Relaxed structures from a DFT study of B on In's site at the P core of the Lomer edge dislocation in InP (F-43m)

They can include metastable forms and reference structures, such as a clean host or a free molecule. Learned potentials proposed many of the starting structures, and made any amorphous part.

The defect in the dipole's cell (BIn279P280, charge -2), relaxed in r2SCAN:
560
Lattice="20.6708 -20.9767 -2.0937 20.6722 20.9767 2.0832 0 0 16.707" pbc="T T T"
In 13.042 -12.562 -0.086
In 20.7 -18.759 -0.008
P 22.857 -17.257 -0.007
P 18.728 -17.2 -0.003
In 21.251 -12.772 -0.01
In 25.39 -12.804 -0.01
In 17.182 -12.656 -0.015
P 27.548 -11.353 -0.009
P 23.338 -11.261 -0.009
P 15.148 -11.183 -0.048
P 19.259 -11.212 -0.011
P 11.022 -11.089 -0.007
In 8.952 -6.916 -0.001
In 13.092 -6.917 -0.003
In 17.177 -6.849 -0.005
In 21.201 -6.742 -0.007
In 25.367 -6.727 -0.008
In 29.592 -6.654 -0.009
In 33.795 -6.654 -0.008
P 11.022 -5.535 -0.002
P 6.934 -5.435 -0.001
P 15.11 -5.435 -0.004
P 19.115 -5.242 -0.005
P 23.235 -5.225 -0.007
P 27.422 -5.166 -0.007
P 35.964 -5.166 -0.01
P 31.693 -5.066 -0.008
In 9.653 -1.225 -0.001
In 12.392 -1.226 -0.002
In 1.57 -0.768 0
In 5.724 -0.847 -0.001
In 16.319 -0.848 -0.004
In 20.473 -0.768 -0.005
In 24.688 -0.731 -0.005
In 28.946 -0.657 -0.008
In 34.441 -0.658 -0.008
In 38.7 -0.731 -0.011
P 31.694 4.665 1.697
In 15.175 -9.76 2.045
In 29.956 2.865 1.993
In 33.43 2.863 1.988
In 29.673 8.416 1.999
P 27.568 9.794 2.038
P 20.239 -20.207 2.082
In 23.126 -15.783 2.081
In 19.011 -15.736 2.084
P 25.28 -14.312 2.08
P 21.117 -14.242 2.082
P 17.12 -14.079 2.081
In 19.284 -9.761 2.077
In 23.365 -9.755 2.08
In 27.55 -9.799 2.079
In 11.022 -9.699 2.086
P 8.925 -8.332 2.082
P 13.119 -8.332 2.08
P 17.23 -8.3 2.067
P 25.452 -8.251 2.081
P 21.303 -8.226 2.079
P 29.618 -8.213 2.08
In 11.022 -4.13 2.089
In 7.064 -4.018 2.088
In 14.98 -4.018 2.085
In 18.894 -3.775 2.083
In 23.016 -3.736 2.082
In 27.273 -3.649 2.086
In 36.113 -3.649 2.083
In 31.694 -3.507 2.081
P 9.073 -2.579 2.087
P 12.971 -2.58 2.087
P 5.255 -2.282 2.087
P 16.788 -2.283 2.084
P 20.873 -2.226 2.083
P 25.043 -2.202 2.084
P 38.344 -2.202 2.079
P 29.364 -2.096 2.087
P 34.022 -2.096 2.087
In 8.505 2.009 2.086
In 13.54 2.009 2.085
In 4.211 2.185 2.087
In 17.834 2.185 2.083
In 22.016 2.217 2.082
In 26.101 2.258 2.079
In 37.288 2.257 2.076
P 11.023 3.207 2.086
P 6.459 3.612 2.087
P 15.587 3.612 2.085
P 19.859 3.719 2.085
P 23.988 3.777 2.085
P 27.804 4.087 2.079
P 35.582 4.085 2.074
In 8.943 8.011 2.085
In 13.102 8.011 2.084
In 17.326 8.172 2.084
In 21.465 8.205 2.079
In 25.533 8.322 2.075
P 11.023 9.603 2.085
P 15.168 9.623 2.085
P 19.378 9.715 2.082
P 23.457 9.766 2.079
In 25.538 14.128 2.083
In 17.349 14.25 2.084
In 21.514 14.235 2.083
P 23.6 15.735 2.083
P 19.48 15.752 2.084
In 31.694 5.795 3.992
In 28.972 -0.585 4.146
In 34.415 -0.586 4.146
P 30.575 1.482 4.101
P 32.81 1.48 4.096
P 29.6 7.119 4.149
P 33.788 7.119 4.148
In 27.54 11.218 4.132
In 20.711 -18.762 4.17
P 22.867 -17.257 4.17
P 18.746 -17.196 4.173
In 21.27 -12.766 4.17
In 25.4 -12.802 4.169
In 17.207 -12.649 4.17
In 13.115 -12.478 4.164
P 27.554 -11.35 4.169
P 23.352 -11.255 4.171
P 19.281 -11.203 4.17
P 11.022 -11.104 4.172
P 15.214 -11.121 4.165
In 8.948 -6.929 4.173
In 13.095 -6.929 4.171
In 17.171 -6.866 4.157
In 21.2 -6.744 4.168
In 25.367 -6.727 4.171
In 29.594 -6.652 4.169
In 33.793 -6.652 4.17
P 11.021 -5.548 4.172
P 6.934 -5.442 4.173
P 15.11 -5.443 4.171
P 19.108 -5.253 4.166
P 23.234 -5.225 4.169
P 27.422 -5.166 4.174
P 35.964 -5.166 4.171
P 31.693 -5.062 4.172
In 9.652 -1.228 4.177
In 12.391 -1.228 4.176
In 1.573 -0.769 4.178
In 5.725 -0.849 4.176
In 16.319 -0.848 4.173
In 20.471 -0.769 4.172
In 24.686 -0.728 4.17
In 38.701 -0.727 4.165
P 7.936 0.615 4.175
P 14.107 0.614 4.174
P 3.758 0.738 4.176
P 18.286 0.738 4.171
P 22.477 0.769 4.172
P 26.684 0.853 4.17
P 36.704 0.853 4.167
In 11.023 4.804 4.173
In 6.656 5.106 4.175
In 15.389 5.106 4.173
In 19.59 5.194 4.173
In 23.705 5.241 4.172
In 27.693 5.509 4.173
In 35.694 5.508 4.167
P 8.922 6.443 4.174
P 13.124 6.443 4.173
P 17.436 6.664 4.174
P 21.599 6.735 4.171
P 25.595 6.899 4.171
In 11.023 11.17 4.173
In 15.166 11.177 4.174
In 19.351 11.222 4.17
In 23.431 11.216 4.167
P 17.264 12.725 4.173
P 25.486 12.677 4.154
P 13.098 12.764 4.175
P 21.412 12.752 4.169
In 19.699 17.241 4.173
In 23.821 17.202 4.171
P 21.842 18.752 4.172
In 36.104 -3.629 6.25
P 29.371 -2.058 6.241
P 34.015 -2.059 6.241
In 29.924 2.792 6.244
In 33.462 2.789 6.239
P 31.694 4.516 6.177
In 29.601 8.499 6.248
In 25.544 14.112 6.245
P 20.242 -20.209 6.258
In 23.131 -15.783 6.258
In 19.019 -15.734 6.26
P 25.284 -14.311 6.257
P 21.123 -14.24 6.259
P 17.125 -14.079 6.259
In 19.296 -9.757 6.259
In 23.373 -9.751 6.26
In 27.554 -9.796 6.258
In 11.022 -9.703 6.262
In 15.207 -9.719 6.261
P 8.923 -8.334 6.263
P 13.12 -8.334 6.261
P 17.258 -8.273 6.26
P 21.313 -8.221 6.259
P 25.458 -8.246 6.262
P 29.62 -8.208 6.26
In 11.022 -4.139 6.262
In 7.061 -4.024 6.263
In 14.983 -4.025 6.261
In 18.888 -3.788 6.259
In 23.016 -3.736 6.258
In 27.283 -3.629 6.252
In 31.694 -3.485 6.253
P 9.073 -2.588 6.262
P 12.971 -2.589 6.261
P 5.255 -2.286 6.263
P 16.788 -2.286 6.26
P 20.867 -2.233 6.258
P 25.041 -2.199 6.259
P 38.345 -2.198 6.253
In 8.508 2.008 6.262
In 13.537 2.008 6.261
In 4.218 2.183 6.264
In 17.827 2.183 6.26
In 22.006 2.214 6.26
In 26.085 2.264 6.26
In 37.303 2.263 6.256
P 11.023 3.206 6.262
P 6.464 3.612 6.263
P 15.582 3.612 6.261
P 19.849 3.719 6.262
P 23.97 3.78 6.26
P 27.801 4.08 6.26
P 35.586 4.078 6.255
In 8.946 8.011 6.263
In 13.099 8.011 6.262
In 17.316 8.174 6.262
In 21.446 8.211 6.26
In 25.508 8.329 6.259
P 11.023 9.605 6.263
P 15.162 9.626 6.264
P 19.364 9.721 6.261
P 23.434 9.775 6.26
P 27.501 9.856 6.252
In 17.349 14.25 6.263
In 21.515 14.233 6.258
P 23.607 15.724 6.253
P 19.481 15.752 6.26
In 20.711 -18.763 8.346
P 22.867 -17.258 8.345
P 18.746 -17.197 8.347
In 21.269 -12.767 8.349
In 25.4 -12.803 8.346
In 17.207 -12.649 8.349
P 27.554 -11.351 8.345
P 23.352 -11.257 8.348
P 19.281 -11.203 8.349
In 21.202 -6.743 8.35
In 25.374 -6.716 8.348
In 29.596 -6.642 8.346
In 33.791 -6.642 8.346
P 23.235 -5.223 8.348
P 27.429 -5.147 8.348
P 35.957 -5.147 8.345
P 31.693 -5.046 8.346
In 9.653 -1.228 8.347
In 12.392 -1.23 8.347
In 16.317 -0.85 8.348
In 20.468 -0.772 8.346
In 24.685 -0.727 8.348
In 38.703 -0.727 8.342
In 28.961 -0.618 8.345
In 34.427 -0.618 8.345
P 7.937 0.614 8.35
P 14.107 0.614 8.348
P 18.284 0.736 8.347
P 22.473 0.767 8.347
P 26.683 0.85 8.347
P 36.705 0.851 8.344
P 30.576 1.422 8.348
P 32.809 1.42 8.343
In 15.386 5.105 8.35
In 19.586 5.194 8.35
In 23.697 5.243 8.348
In 27.687 5.509 8.348
In 35.7 5.507 8.343
In 31.694 5.796 8.345
P 21.593 6.737 8.348
P 25.59 6.899 8.349
P 29.595 7.119 8.346
P 33.792 7.119 8.345
In 23.419 11.221 8.349
In 27.509 11.258 8.347
P 25.457 12.705 8.348
P 21.402 12.756 8.349
In 19.699 17.241 8.349
In 23.827 17.189 8.347
P 21.849 18.744 8.347
In 13.115 -12.479 8.36
P 11.022 -11.104 8.352
P 15.214 -11.121 8.356
In 8.948 -6.928 8.353
In 13.095 -6.928 8.351
In 17.172 -6.865 8.363
P 11.022 -5.548 8.352
P 6.934 -5.442 8.353
P 15.11 -5.442 8.351
P 19.109 -5.252 8.354
In 1.575 -0.771 8.351
In 5.726 -0.85 8.351
P 3.76 0.737 8.352
In 11.023 4.803 8.351
In 6.659 5.106 8.351
P 8.923 6.442 8.351
P 13.122 6.442 8.351
P 17.432 6.665 8.351
In 11.023 11.173 8.352
In 15.162 11.181 8.352
In 19.343 11.226 8.351
P 17.258 12.73 8.353
P 13.096 12.769 8.354
P 20.237 -20.204 10.437
In 23.126 -15.783 10.434
In 19.011 -15.737 10.436
P 25.281 -14.313 10.434
P 21.117 -14.243 10.437
P 17.12 -14.08 10.437
In 19.285 -9.761 10.441
In 23.366 -9.753 10.436
In 27.551 -9.797 10.433
In 11.022 -9.699 10.438
P 8.924 -8.332 10.444
P 13.119 -8.332 10.443
P 21.304 -8.225 10.438
P 25.453 -8.249 10.433
P 29.618 -8.209 10.431
In 11.022 -4.13 10.435
In 7.063 -4.017 10.439
In 14.98 -4.018 10.437
In 18.894 -3.774 10.437
In 23.018 -3.734 10.436
In 27.284 -3.628 10.441
In 36.103 -3.628 10.439
In 31.694 -3.484 10.438
P 9.073 -2.579 10.437
P 12.971 -2.58 10.438
P 5.255 -2.282 10.44
P 16.788 -2.282 10.437
P 20.873 -2.224 10.437
P 25.043 -2.197 10.438
P 38.343 -2.196 10.432
In 8.508 2.007 10.438
In 13.537 2.007 10.438
In 4.218 2.183 10.44
In 17.827 2.182 10.436
In 22.005 2.213 10.436
In 26.086 2.264 10.434
In 37.303 2.263 10.431
In 33.462 2.789 10.447
P 11.023 3.206 10.439
P 6.464 3.611 10.439
P 15.581 3.611 10.437
P 19.85 3.718 10.438
P 23.97 3.78 10.434
P 27.8 4.08 10.436
P 35.586 4.078 10.431
In 8.946 8.011 10.44
In 13.099 8.011 10.439
In 17.316 8.174 10.439
In 21.447 8.21 10.438
In 25.508 8.329 10.438
In 29.601 8.499 10.444
P 11.023 9.605 10.439
P 15.162 9.626 10.44
P 19.364 9.72 10.438
P 23.434 9.775 10.438
P 27.501 9.856 10.443
In 21.513 14.235 10.44
In 17.342 14.261 10.44
P 23.606 15.725 10.442
P 19.48 15.754 10.439
In 15.175 -9.759 10.476
P 17.23 -8.3 10.454
P 29.372 -2.057 10.45
P 34.014 -2.058 10.45
In 29.924 2.792 10.452
P 31.694 4.516 10.514
In 25.544 14.112 10.45
In 20.699 -18.758 12.527
P 22.857 -17.257 12.523
P 18.727 -17.199 12.524
In 21.252 -12.772 12.528
In 25.391 -12.804 12.524
In 17.182 -12.656 12.533
P 27.548 -11.353 12.521
P 23.339 -11.261 12.525
P 19.259 -11.212 12.529
P 11.022 -11.089 12.531
In 8.952 -6.916 12.527
In 13.092 -6.916 12.526
In 17.178 -6.849 12.525
In 21.201 -6.742 12.524
In 25.367 -6.726 12.521
In 29.594 -6.652 12.521
In 33.793 -6.651 12.521
P 11.021 -5.535 12.526
P 6.934 -5.435 12.528
P 15.11 -5.435 12.526
P 19.115 -5.242 12.525
P 23.235 -5.224 12.523
P 27.423 -5.166 12.519
P 35.964 -5.166 12.516
P 31.693 -5.062 12.519
In 9.652 -1.226 12.526
In 12.391 -1.226 12.526
In 1.571 -0.766 12.531
In 5.725 -0.847 12.529
In 16.319 -0.847 12.526
In 20.472 -0.766 12.526
In 24.687 -0.727 12.526
In 38.7 -0.726 12.521
In 28.973 -0.584 12.545
In 34.415 -0.585 12.545
P 7.936 0.617 12.528
P 14.108 0.616 12.527
P 3.757 0.739 12.53
P 18.287 0.739 12.526
P 22.478 0.771 12.527
P 26.684 0.854 12.524
P 36.703 0.854 12.521
In 11.023 4.803 12.528
In 6.656 5.105 12.528
In 15.389 5.105 12.526
In 19.59 5.193 12.526
In 23.705 5.24 12.524
In 27.693 5.509 12.524
In 35.694 5.508 12.518
P 8.922 6.441 12.528
P 13.124 6.441 12.527
P 17.436 6.663 12.527
P 21.599 6.734 12.526
P 25.595 6.898 12.527
P 29.6 7.119 12.543
P 33.787 7.118 12.542
In 11.023 11.172 12.527
In 15.165 11.179 12.528
In 19.35 11.223 12.527
In 23.43 11.217 12.531
P 17.263 12.728 12.525
P 25.485 12.678 12.541
P 13.097 12.768 12.526
P 21.412 12.752 12.528
In 19.697 17.244 12.527
In 23.821 17.203 12.525
P 21.842 18.753 12.525
In 13.042 -12.561 12.609
P 15.148 -11.183 12.569
P 30.575 1.482 12.595
P 32.81 1.48 12.591
In 27.54 11.218 12.562
In 31.694 5.795 12.699
P 20.235 -20.208 14.613
In 23.091 -15.779 14.611
In 18.931 -15.732 14.614
P 21.063 -14.25 14.613
P 25.259 -14.315 14.611
P 17.003 -14.093 14.613
In 19.289 -9.759 14.612
In 23.366 -9.755 14.612
In 27.55 -9.8 14.609
In 11.022 -9.684 14.616
In 15.198 -9.719 14.614
P 8.922 -8.319 14.617
P 13.121 -8.319 14.615
P 17.251 -8.275 14.614
P 25.453 -8.251 14.61
P 21.306 -8.224 14.612
P 29.618 -8.213 14.609
In 11.022 -4.127 14.616
In 7.064 -4.016 14.617
In 14.98 -4.017 14.615
In 18.893 -3.774 14.614
In 23.016 -3.736 14.612
In 27.273 -3.649 14.608
In 36.114 -3.649 14.605
In 31.694 -3.506 14.61
P 9.072 -2.577 14.616
P 12.972 -2.578 14.615
P 5.255 -2.281 14.617
P 16.788 -2.281 14.614
P 20.873 -2.225 14.613
P 25.043 -2.202 14.612
P 38.343 -2.201 14.607
P 29.364 -2.095 14.604
P 34.022 -2.097 14.604
In 8.505 2.009 14.617
In 13.54 2.009 14.616
In 4.211 2.185 14.619
In 17.834 2.185 14.615
In 22.017 2.218 14.617
In 26.101 2.258 14.616
In 37.288 2.257 14.612
P 11.023 3.206 14.616
P 6.458 3.612 14.617
P 15.587 3.611 14.615
P 19.86 3.719 14.615
P 23.989 3.777 14.612
P 27.805 4.087 14.617
P 35.582 4.086 14.612
In 8.943 8.011 14.616
In 13.102 8.011 14.616
In 17.326 8.172 14.617
In 21.464 8.205 14.617
In 25.533 8.322 14.623
P 11.023 9.603 14.615
P 15.168 9.624 14.616
P 19.377 9.715 14.615
P 23.456 9.766 14.618
In 25.538 14.129 14.612
In 21.514 14.236 14.614
In 17.349 14.251 14.613
P 23.6 15.735 14.613
P 19.48 15.753 14.614
In 29.956 2.865 14.703
In 33.43 2.863 14.699
In 29.673 8.416 14.693
P 27.567 9.794 14.656
P 31.694 4.665 14.994
P 7.935 0.616 16.705
P 14.109 0.616 16.704
P 3.755 0.738 16.707
P 18.288 0.737 16.702
P 22.481 0.768 16.703
P 26.692 0.841 16.701
P 36.696 0.841 16.698
P 30.577 1.358 16.702
P 32.808 1.356 16.697
In 11.023 4.804 16.704
In 6.644 5.107 16.705
In 15.402 5.107 16.703
In 19.625 5.197 16.704
In 23.785 5.245 16.702
In 27.852 5.525 16.702
In 35.536 5.524 16.697
B 31.694 5.766 16.699
P 8.916 6.441 16.704
P 13.13 6.441 16.704
P 17.457 6.661 16.704
P 21.653 6.726 16.702
P 25.712 6.884 16.702
P 30.006 6.872 16.699
P 33.382 6.872 16.698
In 11.023 11.17 16.704
In 15.166 11.177 16.704
In 19.35 11.222 16.702
In 23.427 11.219 16.702
In 27.517 11.259 16.7
P 17.263 12.725 16.702
P 25.465 12.702 16.701
P 13.098 12.764 16.703
P 21.409 12.753 16.702
In 19.699 17.242 16.703
In 23.822 17.203 16.701
P 21.842 18.752 16.702
